K3InF4 (R3m)

K3InF4 was derived from Cs3TlF4 (R3m; itself a constructed crystal) by replacing Tl by In, then replacing Cs by K.

Structure relaxed by r2SCAN in the program VASP. Relaxed separately: the hybrid HSE06 (VASP) and PBEsol (GPAW).

Computing times, on virtual CPUs of a shared Intel Xeon server
Method | k-points | One run
r2SCAN (VASP) | 4×4×4 | not given
PBEsol (GPAW) | 4×4×4 | 75 s on 2 CPUs
SCAN (GPAW) | 4×4×4 | 2.8 min on 2 CPUs
TASK (VASP) | 4×4×4 | not given
DD-r2SCANH (VASP) | 3×3×3 | not given
HSE06 (VASP) | 3×3×3 | not given
One run is the wall time to compute the 8-atom cell from scratch, at fixed geometry with those k-points, plus any analysis of its bands, orbitals and charges, which differs between methods. One run of DD-r2SCANH (VASP) leaves out the run for its permittivity. Semilocal runs correct the energies, forces and stresses of HSE06 (VASP) for a coarse k-mesh, and a single run's time leaves them out.

The HSE06 k-mesh is coarse, which can put its gap about 0.05 eV off.

The crystal is trigonal, R3m (No. 160, hexagonal axes), with a = 7.695 Å, c = 9.218 Å. Its sites are F 3a (0, 0, 0.168), 9b (0.5357, 0.0714, 0.137); K 9b (0.3344, 0.1672, 0.333); In 3a (0, 0, 0.652). K has 6 F at 2.70 to 2.80 Å; In has 3 F at 2.24 Å.

At 0 K, r2SCAN finds almost no stiffness against one strain, though PBEsol finds no imaginary vibration at the zone centre.

Band gap (eV): r2SCAN gives 3.29, HSE06 gives 3.78, PBEsol gives 2.80
Formation energy (eV/atom): r2SCAN gives −2.662, HSE06 gives −2.518, PBEsol gives −2.428
Volume per atom (Å³): r2SCAN gives 19.70, HSE06 gives 20.46, PBEsol gives 19.45
Bulk modulus (GPa): PBEsol gives 28
Harmonic-mean electron mass (m_e): r2SCAN gives 0.736, PBEsol gives 0.696
Harmonic-mean hole mass (m_e): r2SCAN gives 1.06, PBEsol gives 0.94

In r2SCAN the gap is indirect; the valence edge is mainly In s and F p. The hybrid DD-r2SCANH in the program VASP disagrees on the band gap, giving 5.52 eV. TASK in the program VASP disagrees on the band gap, giving 5.09 eV. TASK in the program GPAW has no result, as it didn't converge within the allowed steps.